Relaxed structures from a DFT study of an O vacancy holding one H in amorphous In-Ga-Zn oxide (In:Ga:Zn = 2:1:2)

They can include metastable forms and reference structures, such as a clean host or a free molecule. Learned potentials proposed many of the starting structures, and made any amorphous part.

A periodic cell (Ga14HIn28O90Zn28, charge +1), relaxed in HSE06:
161
Lattice="12.712 0 0 0 12.712 0 0 0 12.712" pbc="T T T"
Ga 1.731 4.353 0.026
O 2.308 2.59 0.095
In 8.827 5.741 0.246
O 7.778 7.527 0.17
In 0.443 11.896 0.263
O 7.866 1.973 0.518
O 10.233 0.471 0.683
O 9.937 3.572 0.719
O 0.324 5.62 0.711
Zn 11.783 3.925 0.8
Zn 3.625 6.362 0.799
O 7.376 11.792 0.78
In 1.274 8.833 0.861
O 9.716 9.921 0.963
O 5.141 2.171 1.052
Zn 6.144 8.395 1.225
Zn 3.715 11.196 1.449
O 5.332 6.626 1.517
O 10.289 6.705 1.546
O 2.71 4.808 1.643
O 0.095 0.625 1.723
Zn 6.42 0.634 1.65
O 7.35 4.608 1.659
Ga 10.61 8.531 1.652
O 1.789 10.815 1.706
Zn 3.757 3.198 2.063
O 4.484 9.522 2.083
Zn 8.269 10.528 2.104
In 8.662 3.006 2.334
O 12.274 9.1 2.37
O 1.783 7.437 2.523
In 10.989 0.143 2.583
O 12.628 3.527 2.551
Ga 0.937 1.954 2.693
O 4.945 12.161 2.686
In 1.057 5.371 2.845
Ga 6.115 5.596 2.782
O 6.993 9.303 2.843
O 2.701 1.862 2.931
O 9.464 11.621 3.237
O 7.208 1.676 3.253
O 5.091 4.073 3.4
Zn 10.259 6.215 3.387
In 3.537 8.349 3.482
O 9.837 8.613 3.507
Ga 5.667 10.558 3.465
Zn 1.399 10.844 3.569
O 9.936 1.585 3.681
O 9.649 4.331 3.654
Ga 0.371 8.154 3.711
Zn 3.662 0.448 3.896
O 7.252 6.312 4.111
O 12.314 6.485 4.084
O 12.216 11.622 4.061
Ga 5.92 2.61 4.25
O 4.601 6.776 4.197
Zn 8.048 8.236 4.184
O 0.193 1.706 4.441
In 8.352 0.259 4.495
O 2.006 4.627 4.522
O 1.77 9.101 4.505
In 10.678 10.228 4.479
In 11.074 3.073 4.583
O 6.893 11.465 4.6
Zn 3.798 5.078 4.706
O 4.592 9.719 4.727
O 2.207 12.165 4.721
O 4.829 1.431 5.073
Ga 0.566 0.059 5.179
O 9.839 6.444 5.342
In 8.341 4.946 5.421
O 12.069 8.774 5.493
Zn 1.415 3.24 5.574
O 6.857 3.439 5.554
In 5.963 6.981 5.819
Ga 11.465 7.054 5.778
O 9.596 11.269 5.905
O 7.406 8.643 6.061
O 12.237 3.572 6.199
O 9.57 3.459 6.285
Zn 1.187 8.805 6.417
In 7.548 10.776 6.446
O 7.731 0.599 6.5
O 4.553 5.337 6.468
Zn 5.729 0.625 6.568
In 4.189 10.011 6.66
O 12.632 12.594 6.876
O 1.788 2.145 7.078
O 7.26 5.71 7.109
Zn 10.629 12.241 7.148
In 5.86 3.939 7.337
O 5.025 8.149 7.339
O 2.259 10.174 7.296
O 5.544 11.449 7.29
Zn 8.657 2.092 7.418
O 11.81 6.374 7.416
In 10.787 4.567 7.509
O 1.827 7.412 7.607
In 12.51 2.071 7.794
O 4.915 2.031 7.938
O 10.466 1.356 7.965
In 3.825 6.535 8.094
Zn 7.061 8.355 8.181
Ga 3.108 1.693 8.254
O 8.1 10.235 8.387
In 1.114 11.729 8.415
In 0.753 5.808 8.598
O 2.979 12.614 8.551
O 7.398 3.017 8.652
O 2.614 4.965 8.764
O 12.303 3.931 8.909
O 10.694 11.389 8.875
Zn 2.257 9.02 9.036
Zn 4.656 11.718 9.102
O 9.73 5.038 9.189
O 5.428 5.11 9.156
In 7.616 5.134 9.424
O 0.596 10.003 9.398
Ga 9.694 9.963 9.368
O 0.143 0.813 9.491
O 8.148 7.265 9.539
Zn 6.204 1.77 9.604
H 6.138 8.748 9.696
O 3.469 7.662 9.842
Zn 7.709 11.722 9.837
Zn 10.089 6.899 9.861
In 10.773 0.461 9.963
O 2.806 2.338 9.985
O 10.844 8.69 9.958
O 3.67 10.312 9.994
O 6.049 12.578 10.147
In 3.905 4.126 10.188
Zn 11.068 4.093 10.536
O 0.452 6.578 10.529
O 8.916 0.209 10.879
Ga 12.272 9.687 10.944
O 8.566 10.208 10.903
In 1.013 1.985 11.024
O 10.634 2.272 11.017
O 5.248 2.687 11.103
Zn 2.257 6.843 11.061
In 7.385 8.462 11.141
Zn 4.259 8.834 11.188
Zn 2.69 11.311 11.233
O 7.63 4.729 11.504
O 10.558 5.827 11.558
O 11.535 11.347 11.644
O 1.782 0.213 11.773
O 0.147 3.665 11.819
O 3.088 5.197 11.766
O 1.207 10.184 11.95
Ga 12.136 6.587 12.085
In 3.864 1.4 12.203
O 5.785 9.414 12.194
Zn 6.004 11.357 12.207
Ga 9.528 1.889 12.413
In 9.444 11.498 12.393
O 12.124 8.377 12.486
O 4.215 12.073 12.461
O 2.897 7.922 12.588
In 6.511 3.435 12.66
